Relaxed structures from a DFT study of N on O's site next to a vacancy of O in HfO2 (P21/c)

They can include metastable forms and reference structures, such as a clean host or a free molecule. Learned potentials proposed many of the starting structures, and made any amorphous part.

A periodic cell (Hf48NO94, charge +1), relaxed in HSE06:
143
Lattice="-4.2463 10.3485 -5.2284 4.2463 10.3485 5.2284 11.134 -5.1742 -5.2284" pbc="T T T"
Hf 7.839 7.59 -8.928
O 6.253 6.524 -7.987
N 6.354 3.889 -7.857
O 6.695 9.13 -7.736
O 8.543 6.867 -7.056
O 8.487 1.722 -7.037
O 3.399 6.889 -7.03
Hf -0.007 7.963 -6.752
Hf 5.124 7.979 -6.769
Hf 5.169 2.739 -6.617
Hf 7.292 5.365 -6.375
Hf 7.361 0.185 -6.31
Hf 2.221 5.377 -6.311
Hf 2.192 10.556 -6.306
Hf 7.355 10.577 -6.328
O 3.919 4.261 -6.058
O 9.072 -0.888 -6.031
O 9.01 4.285 -6.031
O -1.169 9.479 -6.037
O 3.912 9.456 -6.036
O 9.034 9.464 -5.994
O 10.934 -3.833 -5.371
O 5.758 6.484 -5.377
O 5.811 1.3 -5.288
O 10.896 1.331 -5.342
O 0.634 6.5 -5.337
O 10.896 6.505 -5.333
O 5.725 11.638 -5.348
O 0.638 11.691 -5.332
O 10.871 11.702 -5.318
O 6.251 3.826 -5.083
O 1.114 9.014 -5.106
O 6.241 9.006 -5.122
O 8.067 6.053 -4.459
O -2.153 11.255 -4.462
O 8.108 11.353 -4.463
O 8.105 0.864 -4.419
O 2.957 6.043 -4.444
O 2.945 11.214 -4.427
Hf 9.775 4.971 -4.153
Hf 4.627 10.074 -4.162
Hf 9.944 15.453 -4.22
Hf 9.818 -0.212 -4.141
Hf 4.675 4.969 -4.146
Hf -0.462 10.133 -4.132
Hf 9.792 10.137 -4.125
Hf 6.917 2.353 -3.669
Hf 12.028 2.384 -3.703
Hf 1.753 7.529 -3.701
Hf 6.909 7.54 -3.714
Hf 12.019 7.53 -3.688
Hf 6.696 12.622 -3.742
Hf 1.765 12.721 -3.694
Hf 11.945 12.771 -3.675
O 8.632 -1.737 -3.435
O 3.497 3.484 -3.413
O 8.615 3.467 -3.401
O 3.47 8.616 -3.41
O -1.692 8.67 -3.4
O 8.6 8.665 -3.395
O 3.5 13.805 -3.407
O -1.627 13.86 -3.376
O 5.331 1.241 -2.712
O 10.459 1.278 -2.727
O 0.183 6.437 -2.724
O 5.336 6.43 -2.742
O 10.453 6.424 -2.722
O 10.421 11.542 -2.679
O 0.199 11.608 -2.72
O 5.289 11.57 -2.748
O 5.328 16.761 -2.721
O 5.812 -1.278 -2.498
O 0.683 3.927 -2.512
O 5.81 3.916 -2.488
O 10.933 3.921 -2.481
O 0.658 9.086 -2.5
O 5.8 9.093 -2.509
O 10.946 9.054 -2.484
O 5.828 14.235 -2.516
O 0.685 14.274 -2.481
O 7.671 12.143 -1.965
O 2.548 1.708 -1.861
O 12.801 1.674 -1.861
O 7.645 1.701 -1.803
O 12.81 6.806 -1.788
O 2.528 6.864 -1.837
O 7.654 6.881 -1.824
O 2.519 12.051 -1.815
O 2.518 17.234 -1.821
Hf -0.876 2.813 -1.553
Hf 4.241 2.813 -1.523
Hf 9.35 2.803 -1.541
Hf -0.922 7.978 -1.529
Hf 4.237 7.975 -1.532
Hf 9.372 7.962 -1.525
Hf -0.892 13.156 -1.505
Hf 4.203 13.167 -1.508
Hf 1.386 0.21 -1.132
Hf 11.594 5.345 -1.056
Hf 1.339 5.398 -1.086
Hf 6.466 5.391 -1.09
Hf 1.325 10.558 -1.084
Hf 6.489 10.569 -1.102
Hf 1.324 15.759 -1.063
O 3.044 4.284 -0.777
O 8.184 4.305 -0.797
O 3.034 9.444 -0.784
O 8.196 9.493 -0.811
O 3.029 14.649 -0.789
O 13.222 4.122 -0.585
O 4.899 6.52 -0.115
O 10.057 6.477 -0.109
O 4.914 11.685 -0.142
O 0.298 19.399 0.03
O 0.253 3.847 0.105
O 10.477 3.797 0.131
O 5.373 3.858 0.127
O 0.21 9.027 0.113
O 5.39 9.043 0.09
O 10.488 8.994 0.126
O 0.221 14.195 0.137
O 5.347 14.203 0.106
O 7.255 11.28 0.731
O 2.103 6.095 0.774
O 7.215 6.062 0.795
O 2.093 11.246 0.779
O 2.052 16.409 0.812
O 12.316 5.923 0.903
Hf 3.807 4.979 1.091
Hf 8.908 4.964 1.09
Hf 3.8 10.145 1.071
Hf 8.931 10.118 1.098
Hf 3.763 15.327 1.092
Hf 11.161 7.527 1.547
Hf 6.023 7.558 1.524
Hf 6.034 12.741 1.506
O 7.731 8.651 1.817
O 2.596 13.809 1.83
O 2.571 8.717 1.879
O 4.448 6.447 2.508
O 4.471 11.614 2.475
O 4.93 9.098 2.689
Hf 3.36 7.977 3.699

A periodic cell (Hf48NO94, net moment 1 μB), relaxed in HSE06:
143
Lattice="-4.2463 10.3485 -5.2284 4.2463 10.3485 5.2284 11.134 -5.1742 -5.2284" pbc="T T T"
Hf 7.806 7.564 -8.929
O 6.217 6.51 -7.979
N 6.511 3.913 -7.808
O 6.692 9.121 -7.733
O 8.533 6.866 -7.06
O 8.514 1.707 -7.041
O 3.393 6.899 -7.03
Hf -0.009 7.971 -6.754
Hf 5.122 7.98 -6.761
Hf 5.151 2.781 -6.703
Hf 7.299 5.355 -6.371
Hf 7.349 0.201 -6.314
Hf 2.22 5.384 -6.316
Hf 2.206 10.562 -6.31
Hf 7.35 10.574 -6.322
O 9.061 -0.89 -6.025
O 3.922 4.281 -6.047
O 9.036 4.29 -6.03
O -1.181 9.478 -6.035
O 3.926 9.474 -6.029
O 9.041 9.46 -6.008
O 5.759 6.493 -5.364
O 10.902 -3.855 -5.349
O 5.79 1.319 -5.319
O 10.897 1.329 -5.344
O 0.639 6.504 -5.341
O 10.896 6.503 -5.339
O 0.642 11.687 -5.338
O 5.761 11.665 -5.344
O 10.88 11.69 -5.33
O 6.244 3.837 -5.087
O 1.118 9.018 -5.11
O 6.247 9.014 -5.117
O -2.159 11.242 -4.453
O 8.115 11.301 -4.452
O 8.095 0.873 -4.426
O 2.957 6.048 -4.438
O 8.076 6.051 -4.44
O 2.955 11.226 -4.428
Hf 9.78 4.965 -4.15
Hf 4.658 10.113 -4.151
Hf 9.883 15.364 -4.158
Hf 9.808 -0.214 -4.142
Hf 4.676 4.964 -4.147
Hf -0.458 10.131 -4.138
Hf 9.803 10.131 -4.133
Hf 6.907 2.364 -3.688
Hf 12.026 2.379 -3.704
Hf 1.766 7.538 -3.703
Hf 6.909 7.537 -3.714
Hf 12.022 7.533 -3.692
Hf 1.768 12.722 -3.695
Hf 6.826 12.681 -3.711
Hf 11.964 12.772 -3.673
O 8.62 -1.715 -3.42
O 3.492 3.476 -3.412
O 8.615 3.465 -3.404
O -1.656 8.649 -3.411
O 3.483 8.633 -3.413
O 8.607 8.655 -3.402
O -1.636 13.838 -3.394
O 3.489 13.815 -3.406
O 5.33 1.252 -2.722
O 10.455 1.271 -2.73
O 0.198 6.432 -2.728
O 5.334 6.431 -2.738
O 10.454 6.425 -2.725
O 0.201 11.605 -2.726
O 5.319 11.6 -2.739
O 10.436 11.554 -2.703
O 5.327 16.774 -2.726
O 5.806 -1.262 -2.497
O 0.678 3.92 -2.502
O 5.805 3.918 -2.49
O 10.932 3.918 -2.487
O 0.672 9.089 -2.5
O 5.803 9.098 -2.506
O 10.943 9.063 -2.489
O 0.678 14.269 -2.487
O 5.811 14.256 -2.504
O 7.655 12.083 -1.887
O 2.531 1.711 -1.838
O 7.645 1.707 -1.81
O 12.791 1.683 -1.849
O 12.794 6.834 -1.801
O 2.527 6.873 -1.83
O 7.647 6.883 -1.82
O 2.521 12.052 -1.817
O 2.519 17.234 -1.82
Hf -0.887 2.802 -1.536
Hf 4.236 2.808 -1.525
Hf 9.358 2.802 -1.531
Hf -0.91 7.977 -1.531
Hf 4.239 7.977 -1.534
Hf 9.366 7.968 -1.525
Hf -0.899 13.149 -1.518
Hf 4.222 13.159 -1.519
Hf 1.356 0.21 -1.11
Hf 1.337 5.394 -1.089
Hf 6.464 5.39 -1.088
Hf 11.591 5.363 -1.061
Hf 1.329 10.56 -1.085
Hf 6.478 10.572 -1.099
Hf 1.331 15.752 -1.066
O 3.046 4.29 -0.787
O 8.18 4.299 -0.794
O 3.041 9.455 -0.792
O 8.185 9.479 -0.802
O 3.038 14.644 -0.792
O 13.249 4.188 -0.678
O 4.894 6.511 -0.118
O 10.031 6.493 -0.113
O 4.9 11.682 -0.127
O 0.275 19.38 0.047
O 0.244 3.84 0.108
O 10.486 3.825 0.129
O 5.367 3.851 0.123
O 0.225 9.021 0.114
O 5.375 9.026 0.1
O 10.489 9.006 0.121
O 0.23 14.189 0.127
O 5.355 14.197 0.111
O 2.092 6.076 0.781
O 7.21 6.057 0.795
O 2.087 11.235 0.786
O 7.226 11.251 0.768
O 2.062 16.4 0.806
O 12.312 5.983 0.863
Hf 3.799 4.969 1.091
Hf 8.916 4.961 1.091
Hf 3.799 10.137 1.076
Hf 8.926 10.129 1.09
Hf 3.77 15.32 1.09
Hf 11.156 7.536 1.538
Hf 6.023 7.552 1.524
Hf 6.026 12.732 1.518
O 7.734 8.645 1.815
O 2.587 8.682 1.848
O 2.602 13.806 1.829
O 4.45 6.438 2.502
O 4.459 11.607 2.49
O 4.928 9.095 2.701
Hf 3.358 7.975 3.699

A periodic cell (Hf48NO94, charge -1), relaxed in HSE06:
143
Lattice="-4.2463 10.3485 -5.2284 4.2463 10.3485 5.2284 11.134 -5.1742 -5.2284" pbc="T T T"
Hf 7.765 7.522 -8.929
N 6.661 3.975 -7.766
O 6.683 9.075 -7.729
O 3.409 6.871 -7.052
O 8.514 6.875 -7.06
O 8.534 1.706 -7.038
Hf 5.144 2.844 -6.786
Hf -0.011 7.977 -6.759
Hf 5.118 7.971 -6.756
Hf 7.33 5.362 -6.363
Hf 7.338 0.223 -6.319
Hf 2.214 5.385 -6.313
Hf 2.215 10.565 -6.314
Hf 7.339 10.559 -6.316
O 9.051 -0.883 -6.023
O 3.906 4.281 -6.007
O 9.088 4.304 -6.026
O -1.188 9.478 -6.038
O 3.93 9.476 -6.026
O 9.046 9.46 -6.018
O 5.769 6.494 -5.395
O 10.897 -3.838 -5.31
O 5.778 1.333 -5.342
O 10.898 1.332 -5.342
O 0.64 6.507 -5.343
O 10.899 6.507 -5.34
O 0.645 11.682 -5.342
O 5.764 11.673 -5.348
O 10.878 11.688 -5.337
O 6.235 3.843 -5.084
O 1.121 9.016 -5.114
O 6.244 9.012 -5.112
O 8.088 0.878 -4.43
O 2.962 6.063 -4.438
O 8.093 6.054 -4.407
O -2.154 11.228 -4.444
O 2.955 11.226 -4.427
O 8.081 11.221 -4.44
Hf 9.799 -0.223 -4.142
Hf 4.674 4.953 -4.149
Hf 9.793 4.961 -4.142
Hf -0.452 10.13 -4.142
Hf 4.674 10.134 -4.14
Hf 9.804 10.137 -4.137
Hf 9.842 15.293 -4.113
Hf 6.897 2.37 -3.705
Hf 12.025 2.372 -3.7
Hf 1.773 7.544 -3.7
Hf 6.915 7.537 -3.714
Hf 12.025 7.543 -3.696
Hf 1.769 12.722 -3.694
Hf 6.9 12.715 -3.696
Hf 11.987 12.786 -3.668
O 8.612 -1.706 -3.408
O 3.48 3.478 -3.399
O 8.617 3.459 -3.411
O -1.615 8.626 -3.422
O 3.488 8.641 -3.411
O 8.616 8.644 -3.403
O -1.641 13.827 -3.394
O 3.482 13.815 -3.409
O 8.553 13.833 -3.421
O 10.455 1.248 -2.729
O 5.326 1.259 -2.728
O 0.21 6.427 -2.727
O 5.336 6.434 -2.748
O 10.461 6.428 -2.722
O 0.199 11.601 -2.728
O 5.307 11.605 -2.725
O 10.449 11.581 -2.722
O 5.33 16.78 -2.729
O 5.806 -1.252 -2.497
O 0.675 3.916 -2.493
O 5.799 3.918 -2.488
O 10.932 3.912 -2.494
O 0.689 9.092 -2.497
O 5.807 9.097 -2.502
O 10.936 9.083 -2.495
O 0.679 14.265 -2.489
O 5.789 14.268 -2.494
O 2.521 1.71 -1.822
O 7.642 1.71 -1.815
O 12.774 1.698 -1.823
O 2.527 6.877 -1.82
O 7.64 6.889 -1.81
O 12.779 6.876 -1.815
O 7.643 12.041 -1.837
O 2.514 12.058 -1.812
O 2.519 17.235 -1.819
Hf -0.894 2.803 -1.519
Hf 4.231 2.804 -1.522
Hf 9.359 2.802 -1.527
Hf -0.894 7.977 -1.527
Hf 4.24 7.98 -1.533
Hf 9.363 7.974 -1.524
Hf -0.91 13.151 -1.531
Hf 4.229 13.152 -1.523
Hf 1.335 0.212 -1.086
Hf 1.333 5.388 -1.084
Hf 6.46 5.391 -1.089
Hf 11.604 5.382 -1.07
Hf 1.33 10.562 -1.082
Hf 6.469 10.573 -1.093
Hf 1.329 15.75 -1.067
O 3.044 4.291 -0.787
O 8.167 4.293 -0.797
O 13.302 4.282 -0.801
O 3.052 9.471 -0.799
O 8.177 9.468 -0.794
O 3.041 14.646 -0.795
O 4.891 6.505 -0.122
O 10.012 6.501 -0.112
O 4.889 11.681 -0.109
O 0.233 3.848 0.113
O 5.361 3.845 0.123
O 10.476 3.84 0.113
O 0.253 9.017 0.12
O 5.366 9.014 0.109
O 10.492 9.014 0.115
O 0.232 14.193 0.12
O 5.355 14.194 0.12
O 0.258 19.367 0.058
O 2.081 6.057 0.794
O 7.204 6.05 0.797
O 12.335 6.059 0.803
O 2.083 11.228 0.798
O 7.207 11.233 0.796
O 2.066 16.399 0.804
Hf 3.789 4.954 1.097
Hf 8.918 4.957 1.088
Hf 3.797 10.132 1.084
Hf 8.924 10.139 1.082
Hf 3.771 15.318 1.089
Hf 6.021 7.547 1.524
Hf 11.153 7.536 1.524
Hf 6.018 12.726 1.531
O 2.609 8.639 1.812
O 7.739 8.639 1.812
O 2.608 13.81 1.824
O 4.452 6.431 2.499
O 4.446 11.603 2.51
O 4.931 9.095 2.708
Hf 3.354 7.979 3.696

A periodic cell (Hf48NO94, charge +1), relaxed in DD-r2SCAN (22% exact exchange):
143
Lattice="-4.2408 10.328 -5.2028 4.2408 10.328 5.2028 11.0645 -5.164 -5.2028" pbc="T T T"
Hf 7.77 7.576 -8.885
O 6.192 6.507 -7.943
N 6.303 3.879 -7.82
O 6.647 9.112 -7.703
O 8.411 1.738 -6.984
O 3.349 6.894 -6.977
O 8.466 6.871 -7.004
Hf -0.026 7.943 -6.718
Hf 5.081 7.96 -6.735
Hf 5.124 2.731 -6.583
Hf 7.304 0.181 -6.279
Hf 2.19 5.363 -6.28
Hf 7.236 5.351 -6.343
Hf 2.162 10.531 -6.275
Hf 7.299 10.553 -6.298
O 9.023 -0.868 -6.019
O 3.89 4.264 -6.037
O 8.962 4.296 -6.018
O -1.166 9.479 -6.026
O 3.891 9.459 -6.025
O 8.985 9.461 -5.98
O 10.858 -3.823 -5.341
O 5.762 1.299 -5.256
O 10.82 1.33 -5.311
O 0.609 6.489 -5.306
O 5.707 6.474 -5.345
O 10.82 6.493 -5.302
O 5.677 11.617 -5.317
O 0.613 11.668 -5.301
O 10.798 11.679 -5.289
O 6.212 3.819 -5.062
O 1.1 8.993 -5.087
O 6.204 8.988 -5.101
O 8.038 0.841 -4.378
O 2.915 6.012 -4.404
O 8.001 6.022 -4.419
O -2.17 11.211 -4.422
O 2.903 11.172 -4.387
O 8.051 11.322 -4.431
Hf 9.877 15.422 -4.195
Hf 9.759 -0.21 -4.121
Hf 4.641 4.961 -4.124
Hf 9.717 4.963 -4.132
Hf -0.47 10.115 -4.111
Hf 4.595 10.058 -4.141
Hf 9.735 10.119 -4.104
Hf 6.871 2.352 -3.652
Hf 11.957 2.381 -3.687
Hf 1.733 7.518 -3.683
Hf 6.862 7.529 -3.696
Hf 11.949 7.517 -3.671
Hf 6.653 12.602 -3.722
Hf 1.744 12.698 -3.677
Hf 11.876 12.746 -3.659
O 8.594 -1.756 -3.436
O 8.577 3.439 -3.402
O 3.485 3.456 -3.412
O -1.679 8.632 -3.401
O 3.46 8.577 -3.413
O 8.56 8.632 -3.393
O -1.615 13.811 -3.377
O 3.487 13.756 -3.409
O 5.29 1.236 -2.694
O 10.392 1.272 -2.709
O 0.168 6.421 -2.706
O 5.296 6.415 -2.723
O 10.388 6.409 -2.703
O 5.25 11.548 -2.729
O 10.356 11.516 -2.661
O 0.183 11.582 -2.702
O 5.287 16.726 -2.703
O 5.783 -1.274 -2.49
O 0.678 3.92 -2.504
O 5.78 3.91 -2.481
O 10.878 3.914 -2.474
O 10.892 9.037 -2.476
O 0.654 9.069 -2.493
O 5.771 9.078 -2.502
O 0.68 14.246 -2.474
O 5.796 14.21 -2.506
O 7.619 12.128 -1.943
O 2.515 1.725 -1.832
O 7.586 1.719 -1.775
O 12.722 1.685 -1.841
O 12.731 6.806 -1.762
O 2.497 6.871 -1.811
O 7.597 6.888 -1.796
O 2.487 12.046 -1.79
O 2.486 17.219 -1.794
Hf -0.875 2.804 -1.544
Hf 4.217 2.803 -1.515
Hf 9.3 2.793 -1.532
Hf 9.322 7.944 -1.515
Hf -0.921 7.958 -1.521
Hf 4.214 7.955 -1.525
Hf -0.891 13.125 -1.498
Hf 4.179 13.137 -1.5
Hf 1.374 0.206 -1.126
Hf 11.529 5.33 -1.051
Hf 1.327 5.384 -1.083
Hf 6.429 5.377 -1.085
Hf 1.313 10.533 -1.08
Hf 6.454 10.544 -1.098
Hf 1.312 15.723 -1.059
O 3.041 4.295 -0.791
O 8.156 4.317 -0.811
O 3.031 9.444 -0.8
O 8.168 9.492 -0.822
O 3.025 14.639 -0.803
O 13.161 4.124 -0.594
O 4.868 6.509 -0.11
O 10 6.466 -0.103
O 4.883 11.663 -0.137
O 0.3 19.358 0.027
O 0.258 3.837 0.1
O 5.353 3.847 0.121
O 10.429 3.787 0.124
O 0.216 9.006 0.107
O 5.37 9.022 0.085
O 10.444 8.974 0.121
O 0.227 14.164 0.132
O 5.326 14.172 0.102
O 7.208 11.239 0.744
O 7.166 6.028 0.809
O 2.082 6.064 0.784
O 2.072 11.205 0.79
O 2.03 16.356 0.826
O 12.242 5.89 0.92
Hf 3.793 4.971 1.086
Hf 8.868 4.957 1.086
Hf 3.787 10.128 1.064
Hf 8.892 10.1 1.094
Hf 3.749 15.298 1.088
Hf 5.996 7.545 1.515
Hf 11.109 7.514 1.54
Hf 6.007 12.718 1.499
O 7.712 8.612 1.79
O 2.602 13.761 1.805
O 2.576 8.682 1.852
O 4.428 6.43 2.498
O 4.45 11.588 2.467
O 4.919 9.081 2.672
Hf 3.357 7.957 3.68

A periodic cell (Hf48NO94, net moment 1 μB), relaxed in DD-r2SCAN (22% exact exchange):
143
Lattice="-4.2408 10.328 -5.2028 4.2408 10.328 5.2028 11.0645 -5.164 -5.2028" pbc="T T T"
Hf 7.738 7.55 -8.885
O 6.156 6.494 -7.935
N 6.459 3.904 -7.771
O 6.642 9.103 -7.7
O 8.439 1.721 -6.989
O 3.342 6.903 -6.978
O 8.457 6.87 -7.008
Hf 5.106 2.773 -6.667
Hf -0.028 7.952 -6.72
Hf 5.077 7.961 -6.727
Hf 7.292 0.197 -6.283
Hf 7.242 5.342 -6.338
Hf 2.187 5.371 -6.283
Hf 2.175 10.537 -6.279
Hf 7.293 10.549 -6.291
O 9.011 -0.87 -6.012
O 3.893 4.287 -6.028
O 8.987 4.299 -6.016
O -1.18 9.478 -6.023
O 3.903 9.476 -6.016
O 8.993 9.459 -5.995
O 10.826 -3.846 -5.318
O 5.74 1.318 -5.287
O 10.821 1.327 -5.313
O 0.612 6.493 -5.309
O 5.708 6.483 -5.331
O 10.82 6.492 -5.307
O 5.712 11.645 -5.312
O 0.617 11.664 -5.306
O 10.806 11.668 -5.3
O 6.204 3.829 -5.065
O 1.103 8.997 -5.09
O 6.208 8.995 -5.096
O 8.028 0.851 -4.386
O 2.915 6.016 -4.397
O 8.009 6.019 -4.4
O -2.176 11.2 -4.413
O 2.913 11.184 -4.388
O 8.053 11.262 -4.416
Hf 9.749 -0.211 -4.12
Hf 4.641 4.956 -4.124
Hf 9.721 4.958 -4.129
Hf -0.467 10.114 -4.117
Hf 4.625 10.098 -4.129
Hf 9.745 10.113 -4.112
Hf 9.818 15.334 -4.135
Hf 6.861 2.362 -3.669
Hf 11.954 2.376 -3.686
Hf 1.745 7.527 -3.684
Hf 6.861 7.525 -3.696
Hf 11.951 7.521 -3.674
Hf 1.747 12.7 -3.677
Hf 6.785 12.662 -3.691
Hf 11.896 12.747 -3.657
O 8.58 -1.731 -3.419
O 3.477 3.448 -3.41
O 8.577 3.438 -3.404
O -1.644 8.611 -3.412
O 3.47 8.596 -3.415
O 8.567 8.619 -3.4
O -1.624 13.79 -3.395
O 3.475 13.767 -3.407
O 5.288 1.247 -2.702
O 10.389 1.265 -2.711
O 0.182 6.417 -2.708
O 5.292 6.417 -2.719
O 10.388 6.41 -2.706
O 10.37 11.529 -2.685
O 0.184 11.579 -2.707
O 5.28 11.576 -2.72
O 5.286 16.739 -2.707
O 5.777 -1.258 -2.489
O 0.673 3.914 -2.494
O 5.775 3.912 -2.481
O 10.877 3.911 -2.48
O 10.888 9.047 -2.481
O 0.667 9.072 -2.492
O 5.773 9.082 -2.498
O 0.673 14.242 -2.48
O 5.779 14.231 -2.495
O 7.601 12.073 -1.862
O 2.498 1.727 -1.81
O 7.587 1.724 -1.782
O 12.71 1.697 -1.824
O 12.712 6.838 -1.776
O 2.495 6.88 -1.803
O 7.59 6.889 -1.793
O 2.488 12.047 -1.791
O 2.487 17.219 -1.793
Hf -0.886 2.793 -1.527
Hf 4.212 2.798 -1.516
Hf 9.308 2.793 -1.521
Hf 9.316 7.95 -1.516
Hf -0.909 7.957 -1.522
Hf 4.215 7.958 -1.526
Hf -0.899 13.119 -1.51
Hf 4.198 13.129 -1.511
Hf 1.343 0.206 -1.104
Hf 11.526 5.35 -1.057
Hf 1.325 5.38 -1.084
Hf 6.427 5.376 -1.083
Hf 1.316 10.535 -1.081
Hf 6.441 10.547 -1.093
Hf 1.318 15.716 -1.062
O 3.042 4.301 -0.8
O 8.15 4.311 -0.808
O 3.037 9.456 -0.807
O 8.156 9.478 -0.813
O 3.034 14.634 -0.805
O 13.193 4.198 -0.694
O 4.863 6.5 -0.112
O 9.974 6.482 -0.106
O 4.869 11.66 -0.122
O 0.277 19.338 0.043
O 0.248 3.829 0.103
O 5.347 3.841 0.118
O 10.439 3.816 0.123
O 0.23 9.001 0.108
O 5.355 9.005 0.095
O 10.444 8.986 0.116
O 0.235 14.158 0.122
O 5.334 14.167 0.108
O 2.069 6.044 0.794
O 7.162 6.025 0.809
O 2.065 11.193 0.799
O 7.179 11.21 0.782
O 2.04 16.346 0.82
O 12.238 5.952 0.877
Hf 3.785 4.961 1.086
Hf 8.876 4.954 1.087
Hf 3.785 10.12 1.07
Hf 8.887 10.112 1.086
Hf 3.756 15.292 1.086
Hf 5.996 7.539 1.516
Hf 11.103 7.524 1.531
Hf 5.998 12.71 1.511
O 2.593 8.644 1.821
O 7.715 8.608 1.79
O 2.607 13.759 1.803
O 4.429 6.423 2.494
O 4.437 11.582 2.483
O 4.917 9.079 2.683
Hf 3.354 7.955 3.68

A periodic cell (Hf48NO94, charge -1), relaxed in DD-r2SCAN (22% exact exchange):
143
Lattice="-4.2408 10.328 -5.2028 4.2408 10.328 5.2028 11.0645 -5.164 -5.2028" pbc="T T T"
Hf 7.699 7.51 -8.885
N 6.612 3.97 -7.732
O 6.635 9.062 -7.698
O 8.46 1.721 -6.987
O 3.357 6.878 -7
O 8.439 6.882 -7.007
Hf 5.1 2.834 -6.753
Hf -0.029 7.958 -6.727
Hf 5.076 7.951 -6.725
Hf 7.282 0.219 -6.29
Hf 7.276 5.348 -6.332
Hf 2.183 5.371 -6.283
Hf 2.185 10.54 -6.285
Hf 7.284 10.535 -6.287
O 9.004 -0.861 -6.013
O 3.881 4.29 -5.995
O 9.042 4.316 -6.015
O -1.184 9.48 -6.028
O 3.91 9.478 -6.018
O 9 9.463 -6.008
O 5.719 6.482 -5.365
O 10.822 -3.829 -5.28
O 5.728 1.333 -5.313
O 10.823 1.331 -5.311
O 0.615 6.496 -5.313
O 10.824 6.496 -5.309
O 0.621 11.66 -5.312
O 5.715 11.652 -5.317
O 10.804 11.667 -5.307
O 6.196 3.833 -5.065
O 1.108 8.996 -5.096
O 6.205 8.991 -5.094
O 8.021 0.854 -4.39
O 2.92 6.03 -4.399
O 8.025 6.019 -4.366
O -2.169 11.187 -4.406
O 2.914 11.182 -4.389
O 8.014 11.177 -4.401
Hf 9.741 -0.218 -4.122
Hf 4.641 4.946 -4.129
Hf 9.735 4.954 -4.122
Hf -0.46 10.114 -4.123
Hf 4.641 10.116 -4.122
Hf 9.745 10.12 -4.117
Hf 9.784 15.267 -4.094
Hf 6.851 2.369 -3.688
Hf 11.955 2.37 -3.683
Hf 1.753 7.532 -3.683
Hf 6.869 7.525 -3.697
Hf 11.954 7.532 -3.68
Hf 1.749 12.699 -3.678
Hf 6.854 12.693 -3.679
Hf 11.919 12.762 -3.654
O 8.575 -1.724 -3.412
O 8.581 3.431 -3.414
O 3.467 3.45 -3.401
O -1.602 8.589 -3.425
O 3.476 8.603 -3.415
O 8.579 8.605 -3.406
O -1.628 13.779 -3.396
O 3.47 13.766 -3.412
O 8.517 13.784 -3.426
O 10.389 1.244 -2.711
O 5.286 1.254 -2.711
O 0.195 6.412 -2.709
O 5.295 6.419 -2.73
O 10.396 6.413 -2.705
O 0.185 11.576 -2.71
O 5.267 11.578 -2.708
O 10.385 11.556 -2.705
O 5.289 16.744 -2.711
O 5.777 -1.248 -2.492
O 0.671 3.91 -2.487
O 5.77 3.912 -2.482
O 10.878 3.907 -2.488
O 0.685 9.076 -2.491
O 5.779 9.08 -2.497
O 10.882 9.066 -2.489
O 0.676 14.239 -2.484
O 5.76 14.241 -2.489
O 2.489 1.727 -1.797
O 7.585 1.728 -1.788
O 12.692 1.716 -1.796
O 2.495 6.884 -1.794
O 7.583 6.897 -1.783
O 12.696 6.885 -1.789
O 7.586 12.037 -1.812
O 2.482 12.054 -1.786
O 2.488 17.221 -1.793
Hf -0.892 2.794 -1.512
Hf 4.208 2.795 -1.516
Hf 9.311 2.793 -1.521
Hf -0.891 7.958 -1.52
Hf 4.217 7.96 -1.526
Hf 9.315 7.954 -1.517
Hf -0.907 13.121 -1.524
Hf 4.206 13.122 -1.516
Hf 1.325 0.208 -1.083
Hf 1.322 5.373 -1.079
Hf 6.423 5.377 -1.086
Hf 11.543 5.368 -1.066
Hf 1.319 10.537 -1.078
Hf 6.433 10.548 -1.09
Hf 1.318 15.715 -1.064
O 3.042 4.302 -0.802
O 8.14 4.306 -0.813
O 13.25 4.296 -0.819
O 3.05 9.472 -0.815
O 8.149 9.47 -0.809
O 3.039 14.637 -0.811
O 4.86 6.494 -0.117
O 9.956 6.491 -0.107
O 4.859 11.66 -0.105
O 0.239 3.838 0.106
O 5.342 3.835 0.116
O 10.432 3.831 0.106
O 0.259 8.996 0.113
O 5.347 8.994 0.102
O 10.448 8.994 0.108
O 0.238 14.162 0.113
O 5.336 14.164 0.113
O 0.264 19.326 0.052
O 2.059 6.024 0.808
O 7.157 6.017 0.81
O 12.262 6.026 0.817
O 2.061 11.184 0.812
O 7.16 11.19 0.809
O 2.044 16.345 0.817
Hf 3.776 4.947 1.091
Hf 8.88 4.95 1.082
Hf 3.784 10.115 1.078
Hf 8.886 10.121 1.075
Hf 3.758 15.291 1.083
Hf 5.995 7.535 1.515
Hf 11.101 7.525 1.515
Hf 5.992 12.703 1.522
O 2.618 8.6 1.783
O 7.721 8.601 1.783
O 2.616 13.761 1.795
O 4.431 6.416 2.491
O 4.426 11.578 2.502
O 4.922 9.079 2.689
Hf 3.351 7.96 3.677
